Relaxed surfaces of CaMgPd (Pnma)

Miller indices refer to the conventional cell with roughly a = 7.3 Å, b = 4.3 Å, c = 8.5 Å. A slab's termination, or an adsorbate's site, needn't be the most stable one. Unless it was free, the lattice is the bulk crystal's, which may come from another functional.

A (210) slab with C added as an adsorbate (1 C, 12 Ca, 12 Mg and 12 Pd atoms), relaxed in RPBE with the first 18 atoms held:
37
Lattice="8.6524 0 0 0 11.5474 0 0 0 22.3861" pbc="T T F"
Pd 1.165 0.456 6.568
Ca 2.788 3.1 6.582
Pd 3.161 6.23 6.568
Ca 1.538 8.874 6.582
Mg 0.532 5.658 7.051
Mg 3.795 11.431 7.051
Mg 8.072 2.492 7.157
Mg 4.906 8.266 7.157
Ca 5.806 5.09 7.724
Ca 7.173 10.863 7.724
Pd 5.388 1.962 7.932
Pd 7.591 7.736 7.932
Pd 1.051 3.825 9.028
Pd 3.275 9.599 9.028
Ca 1.534 0.688 9.434
Ca 2.792 6.462 9.434
Mg 3.776 3.178 9.843
Mg 0.55 8.951 9.843
Mg 5 0.074 9.944
Mg 8.081 5.95 10.046
Ca 7.061 2.662 10.479
Ca 5.877 8.415 10.47
Pd 5.345 5.25 10.927
Pd 7.732 11.122 10.921
Pd 3.429 1.138 11.847
Pd 1.031 7.205 11.952
Ca 1.379 4.156 12.191
Ca 2.834 9.786 12.154
Mg 3.701 6.666 12.714
Mg 0.715 1.093 12.945
Mg 8.132 9.263 12.875
Mg 4.577 3.458 12.983
C 2.627 2.332 13.137
Ca 5.916 0.231 13.291
Pd 7.278 2.955 13.324
Ca 7.014 6.049 13.328
Pd 5.495 8.658 13.329

A (210) slab with C added as an adsorbate (1 C, 12 Ca, 12 Mg and 12 Pd atoms), relaxed in RPBE with the first 18 atoms held:
37
Lattice="8.6524 0 0 0 11.5474 0 0 0 22.3861" pbc="T T F"
Pd 1.165 0.456 6.568
Ca 2.788 3.1 6.582
Pd 3.161 6.23 6.568
Ca 1.538 8.874 6.582
Mg 0.532 5.658 7.051
Mg 3.795 11.431 7.051
Mg 8.072 2.492 7.157
Mg 4.906 8.266 7.157
Ca 5.806 5.09 7.724
Ca 7.173 10.863 7.724
Pd 5.388 1.962 7.932
Pd 7.591 7.736 7.932
Pd 1.051 3.825 9.028
Pd 3.275 9.599 9.028
Ca 1.534 0.688 9.434
Ca 2.792 6.462 9.434
Mg 3.776 3.178 9.843
Mg 0.55 8.951 9.843
Mg 4.873 0.136 10.038
Mg 8.115 5.91 10.06
Ca 7.104 2.624 10.46
Ca 5.876 8.362 10.473
Pd 7.582 11.031 10.849
Pd 5.355 5.278 10.949
Pd 3.264 1.261 11.957
Pd 0.907 7.294 11.989
Ca 1.499 3.828 12.243
Ca 2.852 9.682 12.158
Mg 0.578 0.699 12.747
Mg 4.881 3.366 12.839
Mg 8.012 9.248 12.892
Mg 3.583 6.397 12.967
Ca 5.796 0.157 13.329
C 1.382 5.981 13.297
Pd 5.431 8.468 13.303
Pd 7.442 2.671 13.362
Ca 7.36 5.839 13.463

A (210) slab with C added as an adsorbate (1 C, 12 Ca, 12 Mg and 12 Pd atoms), relaxed in RPBE with the first 18 atoms held:
37
Lattice="8.6524 0 0 0 11.5474 0 0 0 22.3861" pbc="T T F"
Pd 1.165 0.456 6.568
Ca 2.788 3.1 6.582
Pd 3.161 6.23 6.568
Ca 1.538 8.874 6.582
Mg 0.532 5.658 7.051
Mg 3.795 11.431 7.051
Mg 8.072 2.492 7.157
Mg 4.906 8.266 7.157
Ca 5.806 5.09 7.724
Ca 7.173 10.863 7.724
Pd 5.388 1.962 7.932
Pd 7.591 7.736 7.932
Pd 1.051 3.825 9.028
Pd 3.275 9.599 9.028
Ca 1.534 0.688 9.434
Ca 2.792 6.462 9.434
Mg 3.776 3.178 9.843
Mg 0.55 8.951 9.843
Mg 8.179 5.988 10.001
Mg 4.875 0.189 10.051
Ca 7.14 2.682 10.438
Ca 5.878 8.454 10.455
Pd 5.581 5.377 10.733
Pd 7.582 11.091 10.859
C 3.708 4.866 11.407
Pd 3.212 1.261 11.974
Pd 0.948 7.27 11.992
Ca 1.532 4.085 12.1
Ca 2.804 9.817 12.169
Mg 0.531 0.894 12.721
Mg 3.625 6.648 12.713
Mg 4.762 3.442 12.782
Mg 8.043 9.283 12.872
Ca 5.805 0.276 13.314
Pd 7.369 2.901 13.315
Ca 7.094 6.025 13.273
Pd 5.417 8.622 13.317

A (210) slab (12 Ca, 12 Mg and 12 Pd atoms), relaxed in RPBE with the first 18 atoms held:
36
Lattice="8.6524 0 0 0 11.5474 0 0 0 22.3861" pbc="T T F"
Pd 1.165 0.456 6.568
Ca 2.788 3.1 6.582
Pd 3.161 6.23 6.568
Ca 1.538 8.874 6.582
Mg 0.532 5.658 7.051
Mg 3.795 11.431 7.051
Mg 8.072 2.492 7.157
Mg 4.906 8.266 7.157
Ca 5.806 5.09 7.724
Ca 7.173 10.863 7.724
Pd 5.388 1.962 7.932
Pd 7.591 7.736 7.932
Pd 1.051 3.825 9.028
Pd 3.275 9.599 9.028
Ca 1.534 0.688 9.434
Ca 2.792 6.462 9.434
Mg 3.776 3.178 9.843
Mg 0.55 8.951 9.843
Mg 4.877 0.169 10.041
Mg 8.1 5.941 10.042
Ca 7.118 2.661 10.456
Ca 5.861 8.431 10.454
Pd 5.376 5.296 10.857
Pd 7.604 11.069 10.854
Pd 3.266 1.382 11.952
Pd 1.054 7.147 11.956
Ca 1.475 4.026 12.158
Ca 2.845 9.799 12.159
Mg 0.585 0.851 12.731
Mg 3.738 6.624 12.733
Mg 4.86 3.458 12.833
Mg 8.118 9.23 12.831
Ca 5.865 0.245 13.298
Pd 7.49 2.884 13.323
Ca 7.107 6.022 13.307
Pd 5.487 8.656 13.32

A (210) slab with O added as an adsorbate (12 Ca, 12 Mg, 1 O and 12 Pd atoms), relaxed in RPBE with the first 18 atoms held:
37
Lattice="8.6524 0 0 0 11.5474 0 0 0 22.3861" pbc="T T F"
Pd 1.165 0.456 6.568
Ca 2.788 3.1 6.582
Pd 3.161 6.23 6.568
Ca 1.538 8.874 6.582
Mg 0.532 5.658 7.051
Mg 3.795 11.431 7.051
Mg 8.072 2.492 7.157
Mg 4.906 8.266 7.157
Ca 5.806 5.09 7.724
Ca 7.173 10.863 7.724
Pd 5.388 1.962 7.932
Pd 7.591 7.736 7.932
Pd 1.051 3.825 9.028
Pd 3.275 9.599 9.028
Ca 1.534 0.688 9.434
Ca 2.792 6.462 9.434
Mg 3.776 3.178 9.843
Mg 0.55 8.951 9.843
Mg 4.851 0.132 10.038
Mg 8.089 5.911 10.029
Ca 7.127 2.609 10.459
Ca 5.879 8.445 10.496
Pd 7.526 11.06 10.749
Pd 5.396 5.279 10.854
Pd 3.357 1.437 11.914
Pd 1.07 7.043 11.901
Ca 1.484 3.96 12.153
Ca 2.758 9.822 12.483
Mg 3.775 6.607 12.704
Mg 0.692 0.74 12.911
Mg 4.91 3.46 12.853
Mg 8.257 9.266 12.945
Ca 5.894 0.234 13.263
Pd 7.529 2.824 13.305
Ca 7.155 6.004 13.294
Pd 5.596 8.614 13.341
O 0.995 10.478 13.524

A (210) slab with O added as an adsorbate (12 Ca, 12 Mg, 1 O and 12 Pd atoms), relaxed in RPBE with the first 18 atoms held:
37
Lattice="8.6524 0 0 0 11.5474 0 0 0 22.3861" pbc="T T F"
Pd 1.165 0.456 6.568
Ca 2.788 3.1 6.582
Pd 3.161 6.23 6.568
Ca 1.538 8.874 6.582
Mg 0.532 5.658 7.051
Mg 3.795 11.431 7.051
Mg 8.072 2.492 7.157
Mg 4.906 8.266 7.157
Ca 5.806 5.09 7.724
Ca 7.173 10.863 7.724
Pd 5.388 1.962 7.932
Pd 7.591 7.736 7.932
Pd 1.051 3.825 9.028
Pd 3.275 9.599 9.028
Ca 1.534 0.688 9.434
Ca 2.792 6.462 9.434
Mg 3.776 3.178 9.843
Mg 0.55 8.951 9.843
Mg 8.105 5.921 10.035
Mg 4.889 0.158 10.102
Ca 7.125 2.639 10.447
Ca 5.89 8.413 10.447
Pd 7.575 11.057 10.666
Pd 5.364 5.259 10.855
Pd 3.223 1.351 11.968
Pd 1.026 7.182 11.95
Ca 1.472 3.982 12.137
Ca 2.896 9.788 12.165
Mg 3.687 6.558 12.706
Mg 4.857 3.375 12.833
Mg 0.561 0.817 12.916
Mg 8.114 9.283 12.951
Pd 7.494 3.035 13.292
Ca 7.106 6.013 13.282
Pd 5.414 8.527 13.284
Ca 6.137 0.142 13.533
O 8.165 11.011 13.836
